Relaxed structures from a DFT study of Sn(NMe2)4 adsorbed on bare anatase TiO2(101)

They can include metastable forms and reference structures, such as a clean host or a free molecule. Learned potentials proposed many of the starting structures, and made any amorphous part.

A slab (C8H24N4O160SnTi80), relaxed in r2SCAN+rVV10 with the first 60 atoms held:
277
Lattice="15.2732 0 0 -6.3596 12.6643 0 0 0 37" pbc="T T F"
O 1.022 1.132 5
O 8.659 1.132 5
O -1.777 3.665 5
O 5.859 3.665 5
O 3.06 6.198 5
O 10.697 6.198 5
O 0.261 8.731 5
O 7.897 8.731 5
O -2.538 11.264 5
O 5.098 11.264 5
O 3.832 1.424 5.66
O 11.469 1.424 5.66
O 1.033 3.957 5.66
O 8.669 3.957 5.66
O -1.767 6.49 5.66
O 5.87 6.49 5.66
O 3.071 9.023 5.66
O 10.707 9.023 5.66
O 0.272 11.556 5.66
O 7.908 11.556 5.66
Ti 2.092 2.314 5.878
Ti 9.729 2.314 5.878
Ti -0.707 4.847 5.878
Ti 6.929 4.847 5.878
Ti -3.506 7.38 5.878
Ti 4.13 7.38 5.878
Ti 1.331 9.913 5.878
Ti 8.968 9.913 5.878
Ti -1.468 12.445 5.878
Ti 6.168 12.445 5.878
Ti 0.23 0.257 6.408
Ti 7.866 0.257 6.408
O 6.208 1.238 6.402
O 13.845 1.238 6.402
Ti 5.067 2.79 6.408
Ti 12.704 2.79 6.408
O 3.409 3.77 6.402
O 11.046 3.77 6.402
Ti 2.268 5.323 6.408
Ti 9.905 5.323 6.408
O 0.61 6.303 6.402
O 8.247 6.303 6.402
Ti -0.531 7.856 6.408
Ti 7.105 7.856 6.408
O -2.189 8.836 6.402
O 5.447 8.836 6.402
Ti -3.331 10.389 6.408
Ti 4.306 10.389 6.408
O -4.988 11.369 6.402
O 2.648 11.369 6.402
O 1.455 1.611 7.378
O 9.092 1.611 7.378
O -1.344 4.144 7.378
O 6.293 4.144 7.378
O 3.494 6.676 7.378
O 11.13 6.676 7.378
O 0.694 9.209 7.378
O 8.331 9.209 7.378
O -2.105 11.742 7.378
O 5.532 11.742 7.378
O 4.784 2.472 8.449
O 12.418 2.474 8.446
O 1.986 5.008 8.449
O 9.621 5.006 8.447
O 6.818 7.539 8.45
O -3.616 10.075 8.447
O 8.858 12.607 8.446
O -0.814 7.542 8.451
O 4.017 10.067 8.459
O 1.219 12.6 8.457
Ti 1.118 1.236 9.32
Ti 8.743 1.222 9.314
Ti -1.684 3.768 9.319
Ti 5.958 3.769 9.321
Ti 3.16 6.305 9.32
Ti 10.79 6.304 9.32
Ti 0.362 8.837 9.32
Ti 7.989 8.838 9.322
Ti -2.44 11.37 9.32
Ti 5.178 11.355 9.318
O 2.785 0.267 9.383
O 10.415 0.261 9.387
O -0.014 2.801 9.384
O 7.62 2.795 9.386
O 4.824 5.333 9.384
O 12.46 5.335 9.386
O 2.024 7.863 9.387
O 9.659 7.866 9.384
O -0.777 10.396 9.386
O 6.854 10.396 9.387
O 5.19 0.11 9.932
O 12.824 0.112 9.918
O 2.392 2.646 9.922
O 10.028 2.642 9.919
O -0.407 5.179 9.922
O 7.23 5.176 9.924
O -3.208 7.713 9.921
O 4.429 7.709 9.936
O 1.629 10.24 9.934
O 9.264 10.245 9.918
Ti 4.046 1.664 9.986
Ti 11.68 1.658 9.984
Ti 1.246 4.197 9.983
Ti 8.89 4.186 9.984
Ti -1.554 6.729 9.985
Ti 6.09 6.724 9.99
Ti -4.355 9.263 9.982
Ti 3.28 9.251 10.025
Ti 0.477 11.782 10.021
Ti 8.114 11.798 9.983
O 0.404 0.449 10.842
O 5.239 2.985 10.845
O 12.874 2.981 10.839
O 2.443 5.521 10.847
O 10.076 5.516 10.841
O 7.279 8.048 10.846
O -3.154 10.582 10.845
O 8.038 0.445 10.851
O -0.349 8.053 10.851
O 4.473 10.579 10.854
O 0.973 3.884 11.945
O -1.827 6.423 11.945
O 10.638 8.954 11.945
O 7.839 11.482 11.948
O 3.765 1.349 11.953
O 11.399 1.347 11.952
O 8.603 3.88 11.951
O 5.802 6.413 11.958
O 2.987 8.939 11.987
O 0.201 11.461 11.977
Ti 0.122 0.134 12.804
Ti 7.744 0.117 12.795
Ti 4.966 2.67 12.808
Ti 12.591 2.665 12.805
Ti 2.17 5.212 12.801
Ti 9.789 5.206 12.806
Ti -0.622 7.748 12.801
Ti 6.989 7.743 12.813
Ti -3.431 10.273 12.801
Ti 4.173 10.251 12.808
O 6.616 1.686 12.87
O 14.252 1.688 12.862
O 3.818 4.221 12.877
O 11.45 4.221 12.863
O 1.02 6.755 12.892
O 8.648 6.754 12.873
O -1.78 9.286 12.883
O 5.848 9.287 12.872
O -4.582 11.819 12.872
O 3.047 11.812 12.889
O 1.384 1.533 13.41
O 9.022 1.53 13.412
O -1.415 4.069 13.39
O 6.225 4.063 13.415
Ti -2.555 5.625 13.448
O 3.423 6.593 13.437
O 11.058 6.602 13.394
O 8.256 9.134 13.409
O -2.18 11.663 13.423
O 5.456 11.666 13.411
Ti 3.05 0.567 13.474
Ti 10.684 0.559 13.48
Ti 0.246 3.095 13.456
Ti 7.899 3.082 13.474
Ti 5.098 5.622 13.482
Ti 9.919 8.164 13.46
O 0.618 9.121 13.478
Ti 7.111 10.702 13.468
Ti 2.283 8.14 13.584
Ti -0.531 10.677 13.569
O 4.23 1.857 14.348
O 11.864 1.865 14.345
O 1.421 4.395 14.343
O 9.064 4.394 14.347
O -1.375 6.924 14.344
O -4.169 9.456 14.343
O 8.295 11.996 14.343
O 6.258 6.934 14.357
O 3.481 9.455 14.366
O 0.658 12.009 14.351
O 2.719 0.197 15.42
O 10.365 0.207 15.429
O -0.093 2.737 15.395
O 7.555 2.731 15.421
O 4.771 5.252 15.428
O 12.397 5.263 15.388
O 9.602 7.79 15.403
O 6.792 10.326 15.414
O 1.992 7.772 15.512
O -0.866 10.354 15.489
Ti 1.162 4.094 16.347
Ti -1.631 6.641 16.326
O 2.071 10.736 16.334
Ti 0.394 11.681 16.34
O 5.604 0.58 16.399
O 13.24 0.572 16.391
Ti 3.953 1.546 16.387
Ti 11.579 1.553 16.392
O 2.814 3.106 16.369
O 10.443 3.11 16.39
Ti 8.779 4.09 16.386
O 7.641 5.638 16.395
O 0.026 5.656 16.422
Ti 5.976 6.624 16.397
O -2.774 8.196 16.413
O 4.839 8.166 16.427
Ti -4.439 9.158 16.358
Ti 3.166 9.156 16.381
O 9.685 10.708 16.369
Ti 8.02 11.68 16.378
Ti -0.719 2.03 16.892
Ti 6.93 2.021 16.92
Ti 4.135 4.545 16.922
Ti 11.76 4.566 16.884
Ti 8.957 7.097 16.899
Ti 6.152 9.63 16.913
Ti -4.289 12.167 16.914
Ti 3.363 12.16 16.928
O 0.338 0.382 17.137
O 7.989 0.4 17.14
O 12.825 2.927 17.134
O 10.022 5.457 17.132
Ti 1.319 7.074 17.134
O 7.22 7.982 17.139
Ti -1.49 9.631 17.125
O 4.436 10.53 17.141
O 5.178 2.909 17.166
O 2.396 5.428 17.172
O -0.419 7.982 17.167
O -3.237 10.526 17.186
O 3.15 0.678 17.803
O 10.796 0.691 17.807
O 0.384 3.184 17.765
O 7.992 3.216 17.8
O 5.188 5.741 17.812
O -2.447 5.755 17.757
O 10.019 8.291 17.775
O -0.275 10.844 17.81
O 7.241 10.802 17.793
O 2.379 8.424 17.85
H 2.679 10.927 19.085
H 0.492 4.722 19.259
H -0.912 5.78 19.323
H -2.572 7.367 19.25
N 0.977 6.767 19.363
H -3.692 8.72 19.377
N -1.671 9.294 19.358
H 1.064 11.617 19.373
H 2.642 5.537 19.704
C 0.095 5.632 19.71
H 3.004 7.268 19.743
C -2.734 8.333 19.727
H -2.94 10.921 19.767
H -1.218 11.313 19.838
C 1.929 11.182 19.86
C 2.275 6.514 20.028
C -1.959 10.555 20.08
Sn 0.201 8.61 20.161
H 2.386 11.934 20.514
H 3.559 9.247 20.726
N 1.57 10.03 20.655
H 0.066 5.482 20.793
H -2.793 8.211 20.812
H 2.161 6.487 21.117
H -1.985 10.386 21.163
C 2.727 9.531 21.386
H -1.562 6.44 21.64
H 2.464 8.671 22.004
N -0.339 8.114 22.062
H 3.091 10.322 22.054
C -1.213 7.037 22.479
H 0.506 9.879 22.836
H -2.104 7.43 22.992
H -0.709 6.36 23.187
C -0.071 9.016 23.166
H -1.008 9.384 23.612
H 0.489 8.511 23.967

A slab (C8H24N4O160SnTi80), relaxed in r2SCAN+rVV10 with the first 60 atoms held:
277
Lattice="15.2732 0 0 -6.3596 12.6643 0 0 0 37" pbc="T T F"
O 1.022 1.132 5
O 8.659 1.132 5
O -1.777 3.665 5
O 5.859 3.665 5
O 3.06 6.198 5
O 10.697 6.198 5
O 0.261 8.731 5
O 7.897 8.731 5
O -2.538 11.264 5
O 5.098 11.264 5
O 3.832 1.424 5.66
O 11.469 1.424 5.66
O 1.033 3.957 5.66
O 8.669 3.957 5.66
O -1.767 6.49 5.66
O 5.87 6.49 5.66
O 3.071 9.023 5.66
O 10.707 9.023 5.66
O 0.272 11.556 5.66
O 7.908 11.556 5.66
Ti 2.092 2.314 5.878
Ti 9.729 2.314 5.878
Ti -0.707 4.847 5.878
Ti 6.929 4.847 5.878
Ti -3.506 7.38 5.878
Ti 4.13 7.38 5.878
Ti 1.331 9.913 5.878
Ti 8.968 9.913 5.878
Ti -1.468 12.445 5.878
Ti 6.168 12.445 5.878
Ti 0.23 0.257 6.408
Ti 7.866 0.257 6.408
O 6.208 1.238 6.402
O 13.845 1.238 6.402
Ti 5.067 2.79 6.408
Ti 12.704 2.79 6.408
O 3.409 3.77 6.402
O 11.046 3.77 6.402
Ti 2.268 5.323 6.408
Ti 9.905 5.323 6.408
O 0.61 6.303 6.402
O 8.247 6.303 6.402
Ti -0.531 7.856 6.408
Ti 7.105 7.856 6.408
O -2.189 8.836 6.402
O 5.447 8.836 6.402
Ti -3.331 10.389 6.408
Ti 4.306 10.389 6.408
O -4.988 11.369 6.402
O 2.648 11.369 6.402
O 1.455 1.611 7.378
O 9.092 1.611 7.378
O -1.344 4.144 7.378
O 6.293 4.144 7.378
O 3.494 6.676 7.378
O 11.13 6.676 7.378
O 0.694 9.209 7.378
O 8.331 9.209 7.378
O -2.105 11.742 7.378
O 5.532 11.742 7.378
O 4.784 2.476 8.445
O 1.984 5.007 8.446
O -0.815 7.54 8.449
O 6.824 7.536 8.45
O -3.615 10.073 8.449
O 4.022 10.073 8.447
O 8.857 12.605 8.448
O 12.415 2.473 8.454
O 9.617 5 8.465
O 1.223 12.602 8.454
Ti 1.113 1.241 9.32
Ti 8.748 1.23 9.303
Ti -1.69 3.77 9.323
Ti 5.966 3.771 9.316
Ti 3.162 6.301 9.32
Ti 10.771 6.28 9.32
Ti 0.359 8.831 9.32
Ti 7.996 8.836 9.322
Ti -2.446 11.368 9.319
Ti 5.197 11.373 9.32
O 2.781 0.267 9.382
O 10.418 0.267 9.388
O -0.018 2.801 9.384
O 7.623 2.794 9.392
O 4.827 5.331 9.384
O 12.454 5.331 9.389
O 2.026 7.864 9.383
O 9.659 7.862 9.388
O -0.777 10.395 9.384
O 6.862 10.399 9.382
O 5.19 0.112 9.914
O 12.825 0.112 9.929
O 2.389 2.647 9.922
O 10.027 2.642 9.938
O -0.411 5.18 9.918
O 7.231 5.173 9.934
O -3.206 7.712 9.922
O 4.433 7.709 9.926
O 1.631 10.242 9.923
O 9.268 10.243 9.923
Ti 4.042 1.661 9.976
Ti 11.681 1.664 9.999
Ti 1.241 4.2 9.981
Ti 8.883 4.18 10.048
Ti -1.562 6.731 9.987
Ti 6.09 6.726 9.989
Ti -4.346 9.251 9.987
Ti 3.287 9.26 9.982
Ti 0.47 11.776 10.013
Ti 8.125 11.791 9.986
O 0.398 0.454 10.843
O 8.037 0.453 10.844
O 5.249 2.981 10.842
O 2.442 5.516 10.841
O -0.36 8.054 10.847
O 7.28 8.051 10.846
O -3.148 10.58 10.847
O 4.487 10.581 10.842
O 12.874 2.985 10.851
O 10.076 5.513 10.858
O 3.778 1.34 11.933
O 0.958 3.892 11.947
O 3.004 8.955 11.944
O 10.643 8.954 11.949
O 11.401 1.348 11.97
O 8.597 3.873 12.002
O -1.827 6.415 11.952
O 5.814 6.408 11.955
O 0.194 11.476 11.967
O 7.842 11.48 11.955
Ti 0.112 0.147 12.807
Ti 7.765 0.144 12.751
Ti 4.986 2.679 12.785
Ti 12.585 2.674 12.822
Ti 2.17 5.202 12.801
Ti 9.76 5.166 12.825
Ti -0.632 7.735 12.805
Ti 7.002 7.736 12.812
Ti -3.436 10.277 12.805
Ti 4.209 10.279 12.801
O 6.62 1.685 12.902
O 14.243 1.69 12.88
O 3.825 4.224 12.859
O 11.445 4.219 12.884
O 8.652 6.749 12.879
O 1.018 6.753 12.871
O -1.779 9.29 12.893
O 5.859 9.288 12.874
O -4.583 11.822 12.862
O 3.066 11.828 12.865
Ti 3.041 0.569 13.442
O 1.381 1.544 13.38
O 9.024 1.529 13.448
O -1.42 4.07 13.42
O 3.429 6.6 13.393
O 11.062 6.604 13.397
O 0.626 9.128 13.425
O 8.263 9.13 13.417
O -2.179 11.663 13.445
O 5.465 11.663 13.422
Ti 10.687 0.564 13.5
Ti 0.245 3.107 13.469
O 6.222 4.056 13.45
Ti -2.566 5.636 13.47
Ti 5.095 5.627 13.476
Ti 9.934 8.145 13.463
Ti 2.297 8.162 13.46
Ti 7.135 10.692 13.48
Ti 7.879 3.063 13.64
Ti -0.529 10.667 13.559
O 4.205 1.877 14.318
O 1.43 4.393 14.343
O -1.385 6.938 14.349
O -4.168 9.458 14.345
O 3.475 9.457 14.338
O 0.705 12.001 14.318
O 11.856 1.875 14.37
O 9.075 4.404 14.393
O 6.271 6.923 14.352
O 8.301 12.002 14.351
O 2.679 0.244 15.385
O 10.392 0.178 15.448
O -0.077 2.724 15.42
O 4.739 5.281 15.418
O 12.378 5.287 15.42
O 1.992 7.773 15.399
O 9.616 7.787 15.409
O 6.805 10.33 15.431
O 7.584 2.729 15.526
O -0.768 10.361 15.506
Ti 0.467 11.752 16.221
O 5.662 0.639 16.274
Ti 3.999 1.567 16.302
O 13.246 0.58 16.412
Ti 11.574 1.571 16.41
O 2.797 3.098 16.387
Ti 8.733 4.04 16.431
Ti 1.153 4.072 16.381
O 0.001 5.638 16.382
O 7.644 5.637 16.409
Ti -1.631 6.634 16.364
Ti 5.994 6.607 16.39
O 4.86 8.168 16.384
Ti 3.207 9.14 16.362
Ti -4.461 9.183 16.355
O 2.082 10.702 16.366
O 9.687 10.728 16.378
Ti 8.016 11.697 16.395
O 10.433 3.107 16.45
O -2.758 8.234 16.452
Ti -0.723 2.04 16.922
Ti 4.109 4.565 16.91
Ti 11.747 4.592 16.924
Ti 1.331 7.086 16.889
Ti 8.98 7.084 16.911
Ti 6.181 9.612 16.928
Ti -4.277 12.202 16.887
Ti 3.401 12.137 16.952
O 8.035 0.38 17.13
O 5.165 2.933 17.101
O 12.821 2.936 17.142
O 2.372 5.441 17.148
O -0.382 8.002 17.085
O 7.227 7.975 17.149
Ti -1.521 9.614 17.113
O -3.219 10.566 17.102
O 0.351 0.398 17.165
Ti 6.875 1.955 17.208
O 10.025 5.468 17.167
O 4.437 10.489 17.174
O 3.267 0.633 17.756
O 10.81 0.678 17.829
O 0.356 3.216 17.801
O 5.19 5.731 17.8
O -2.434 5.775 17.789
O 2.4 8.267 17.777
O 10.02 8.311 17.773
O 7.246 10.808 17.806
O -0.342 11.094 17.786
O 7.969 3.262 17.893
H 1.776 10.338 18.891
N 6.289 1.231 19.246
H 4.368 2.131 19.333
N -1.621 9.559 19.269
H -3.357 8.339 19.365
H 0.309 8.697 19.479
H -3.66 10.072 19.533
H -1.044 7.55 19.615
H 8.313 0.717 19.696
Sn -0.737 11.712 19.697
C 5.324 2.182 19.846
H 5.717 3.202 19.763
C -2.966 9.271 19.785
H 2.866 11.402 19.828
C -0.703 8.564 19.855
C 2.069 10.632 19.898
H 7.877 2.401 20.006
H 2.987 0.758 20.056
C 7.523 1.369 20.063
H 2.535 9.751 20.361
N 0.934 11.089 20.66
H 5.169 1.956 20.905
H -0.673 8.667 20.945
H -2.94 9.159 20.872
H -4.181 12.093 20.896
C 3 0.161 20.964
H 7.323 1.136 21.111
N -2.076 12.183 21.168
H 2.772 0.821 21.812
C 1.296 11.457 22.009
H 2.167 12.131 22.029
H -1.266 10.605 22.325
H -3.033 10.688 22.338
C -2.115 11.29 22.314
H 0.478 11.963 22.522
H 1.564 10.567 22.599
H -2.084 11.871 23.248

A slab (C8H24N4O160SnTi80), relaxed in r2SCAN+rVV10 with the first 60 atoms held:
277
Lattice="15.2732 0 0 -6.3596 12.6643 0 0 0 37" pbc="T T F"
O 1.022 1.132 5
O 8.659 1.132 5
O -1.777 3.665 5
O 5.859 3.665 5
O 3.06 6.198 5
O 10.697 6.198 5
O 0.261 8.731 5
O 7.897 8.731 5
O -2.538 11.264 5
O 5.098 11.264 5
O 3.832 1.424 5.66
O 11.469 1.424 5.66
O 1.033 3.957 5.66
O 8.669 3.957 5.66
O -1.767 6.49 5.66
O 5.87 6.49 5.66
O 3.071 9.023 5.66
O 10.707 9.023 5.66
O 0.272 11.556 5.66
O 7.908 11.556 5.66
Ti 2.092 2.314 5.878
Ti 9.729 2.314 5.878
Ti -0.707 4.847 5.878
Ti 6.929 4.847 5.878
Ti -3.506 7.38 5.878
Ti 4.13 7.38 5.878
Ti 1.331 9.913 5.878
Ti 8.968 9.913 5.878
Ti -1.468 12.445 5.878
Ti 6.168 12.445 5.878
Ti 0.23 0.257 6.408
Ti 7.866 0.257 6.408
O 6.208 1.238 6.402
O 13.845 1.238 6.402
Ti 5.067 2.79 6.408
Ti 12.704 2.79 6.408
O 3.409 3.77 6.402
O 11.046 3.77 6.402
Ti 2.268 5.323 6.408
Ti 9.905 5.323 6.408
O 0.61 6.303 6.402
O 8.247 6.303 6.402
Ti -0.531 7.856 6.408
Ti 7.105 7.856 6.408
O -2.189 8.836 6.402
O 5.447 8.836 6.402
Ti -3.331 10.389 6.408
Ti 4.306 10.389 6.408
O -4.988 11.369 6.402
O 2.648 11.369 6.402
O 1.455 1.611 7.378
O 9.092 1.611 7.378
O -1.344 4.144 7.378
O 6.293 4.144 7.378
O 3.494 6.676 7.378
O 11.13 6.676 7.378
O 0.694 9.209 7.378
O 8.331 9.209 7.378
O -2.105 11.742 7.378
O 5.532 11.742 7.378
O 12.42 2.477 8.448
O 9.62 5.008 8.447
O -0.814 7.536 8.45
O 6.82 7.54 8.446
O -3.613 10.072 8.449
O 4.022 10.071 8.446
O 1.22 12.604 8.448
O 4.778 2.47 8.457
O 1.979 5.001 8.46
O 8.861 12.607 8.451
Ti 1.12 1.24 9.32
Ti 8.751 1.24 9.32
Ti -1.678 3.772 9.32
Ti 5.94 3.758 9.315
Ti 3.144 6.286 9.318
Ti 10.794 6.302 9.32
Ti 0.36 8.833 9.322
Ti 7.992 8.834 9.32
Ti -2.439 11.369 9.32
Ti 5.192 11.37 9.32
O 2.783 0.265 9.386
O 10.42 0.268 9.384
O -0.016 2.799 9.387
O 7.616 2.798 9.386
O 4.817 5.326 9.387
O 12.461 5.334 9.384
O 2.022 7.859 9.386
O 9.662 7.867 9.384
O -0.775 10.397 9.383
O 6.862 10.4 9.385
O 5.19 0.11 9.932
O 12.827 0.114 9.921
O 2.389 2.643 9.934
O 10.025 2.647 9.917
O -0.408 5.176 9.936
O 7.226 5.178 9.918
O -3.205 7.711 9.925
O 4.43 7.708 9.919
O 1.632 10.241 9.923
O 9.268 10.245 9.923
Ti 4.038 1.65 10.021
Ti 11.679 1.664 9.982
Ti 1.24 4.186 10.025
Ti 8.876 4.199 9.982
Ti -1.552 6.73 9.989
Ti 6.082 6.724 9.985
Ti -4.352 9.262 9.985
Ti 3.292 9.251 9.983
Ti 0.491 11.789 9.987
Ti 8.122 11.794 9.986
O 8.039 0.449 10.844
O 12.882 2.984 10.846
O 10.079 5.516 10.842
O 7.278 8.046 10.84
O -0.358 8.05 10.847
O -3.154 10.585 10.847
O 4.478 10.58 10.84
O 0.408 0.458 10.851
O 5.235 2.98 10.851
O 2.439 5.51 10.854
O 11.401 1.357 11.944
O 8.603 3.883 11.946
O 10.646 8.95 11.949
O 7.848 11.489 11.945
O 3.747 1.341 11.977
O 0.961 3.864 11.987
O -1.832 6.414 11.957
O 5.801 6.413 11.951
O 3.005 8.944 11.95
O 0.204 11.477 11.954
Ti 7.751 0.143 12.808
Ti 0.135 0.153 12.801
Ti 4.937 2.655 12.795
Ti 12.606 2.676 12.8
Ti 2.143 5.179 12.808
Ti 9.799 5.202 12.804
Ti -0.631 7.734 12.812
Ti 6.995 7.73 12.805
Ti -3.429 10.274 12.804
Ti 4.192 10.269 12.804
O 6.61 1.687 12.87
O 14.254 1.689 12.891
O 3.808 4.213 12.889
O 11.455 4.222 12.874
O 1.019 6.751 12.873
O 8.656 6.755 12.865
O -1.781 9.284 12.878
O 5.853 9.286 12.862
O -4.581 11.821 12.885
O 3.05 11.819 12.867
O 9.017 1.534 13.405
O -1.419 4.064 13.433
O 6.218 4.066 13.405
O 3.424 6.595 13.414
O 11.06 6.6 13.413
O 0.627 9.128 13.415
O 8.261 9.134 13.396
Ti 7.12 10.691 13.449
O -2.174 11.658 13.428
O 5.46 11.667 13.389
Ti 10.68 0.563 13.455
O 1.376 1.525 13.478
Ti 7.874 3.103 13.466
Ti -2.547 5.634 13.479
Ti 5.086 5.624 13.479
Ti 2.302 8.147 13.474
Ti 9.923 8.163 13.463
Ti -0.5 10.687 13.479
Ti 3.039 0.537 13.57
Ti 0.235 3.084 13.582
O 11.864 1.856 14.341
O 9.056 4.399 14.341
O 6.266 6.931 14.344
O -4.175 9.463 14.347
O 3.467 9.459 14.346
O 8.3 11.99 14.344
O 4.241 1.857 14.351
O 1.419 4.412 14.365
O -1.363 6.921 14.355
O 0.664 11.993 14.351
O 10.366 0.186 15.395
O 7.556 2.729 15.412
O 4.77 5.27 15.427
O 12.391 5.269 15.425
O 1.959 7.794 15.421
O 9.589 7.802 15.405
O -0.834 10.32 15.426
O 6.793 10.332 15.387
O 2.75 0.171 15.491
O -0.103 2.759 15.511
Ti 3.943 1.56 16.341
Ti 11.594 1.565 16.346
O 2.835 3.135 16.332
Ti 8.047 11.704 16.326
O 5.611 0.57 16.402
O 13.259 0.594 16.42
O 10.446 3.114 16.363
Ti 1.154 4.067 16.379
Ti 8.781 4.085 16.376
O 0.004 5.634 16.426
O 7.644 5.64 16.389
Ti -1.644 6.611 16.394
Ti 5.982 6.618 16.39
O -2.787 8.173 16.381
O 4.844 8.175 16.39
Ti -4.439 9.162 16.362
Ti 3.181 9.152 16.387
O 2.044 10.702 16.391
O 9.704 10.724 16.416
Ti 0.38 11.688 16.391
Ti 6.919 2.03 16.909
Ti 4.127 4.559 16.927
Ti 11.744 4.571 16.916
Ti 1.334 7.082 16.92
Ti 8.956 7.099 16.901
Ti -1.463 9.612 16.923
Ti 6.162 9.632 16.884
Ti 3.36 12.161 16.892
O 7.983 0.381 17.136
Ti -0.733 2.021 17.133
O 5.199 2.926 17.134
O 10.011 5.45 17.145
O 2.396 5.465 17.141
O 7.225 7.992 17.134
O 4.424 10.522 17.135
Ti -4.268 12.146 17.125
O 0.344 0.382 17.166
O 12.796 2.929 17.17
O -0.418 7.977 17.161
O -3.203 10.496 17.189
O 10.767 0.704 17.765
O 3.173 0.815 17.811
O 0.502 3.213 17.85
O 8.003 3.205 17.791
O -2.451 5.743 17.808
O 5.203 5.752 17.806
O 2.392 8.28 17.8
O 10.046 8.266 17.779
O -0.409 10.811 17.808
O 7.242 10.809 17.756
H 3.004 3.735 19.043
H 12.296 0.93 19.254
H 8.857 10.852 19.253
H 7.148 12.322 19.332
N 14.271 1.647 19.36
H 3.846 2.207 19.388
H 10.312 9.87 19.386
N -4.587 11.937 19.361
C 13.243 0.643 19.711
H 12.856 3.156 19.707
H -0.741 3.722 19.73
C 9.832 10.787 19.732
C 3.318 3.037 19.844
H -2.847 10.828 19.776
H -2.618 12.58 19.835
C -1.401 2.909 20.023
C -3.303 11.773 20.083
Sn 0.918 1.078 20.155
H 4.009 3.587 20.495
N 2.194 2.59 20.631
H 1.207 4.487 20.623
H 13.094 0.606 20.793
H 9.715 10.721 20.818
H -1.406 2.797 21.113
H -3.468 11.739 21.167
C 1.569 3.714 21.316
H 7.869 11.778 21.67
H 0.736 3.384 21.937
H 2.312 4.182 21.974
N 0.49 0.515 22.065
C 8.427 12.203 22.501
H 2.145 1.57 22.824
H 8.915 11.367 23.026
C 1.351 0.908 23.165
H 7.703 12.643 23.204
H 1.819 0.028 23.632
H 0.782 1.426 23.952
